Relaxed crystal structures

Sr4Zn3Al (Pmm2), relaxed in r2SCAN:
{"group": "Pmm2", "cell": {"a": 4.597, "b": 4.982, "c": 11.131}, "sites": [["Sr", "1a", 0, 0, 0], ["Sr", "1b", 0, 0.5, 0.4968], ["Sr", "1c", 0.5, 0, 0.2919], ["Sr", "1d", 0.5, 0.5, 0.7867], ["Zn", "1a", 0, 0, 0.6906], ["Zn", "1b", 0, 0.5, 0.1927], ["Zn", "1c", 0.5, 0, 0.5946], ["Al", "1d", 0.5, 0.5, 0.0966]]}
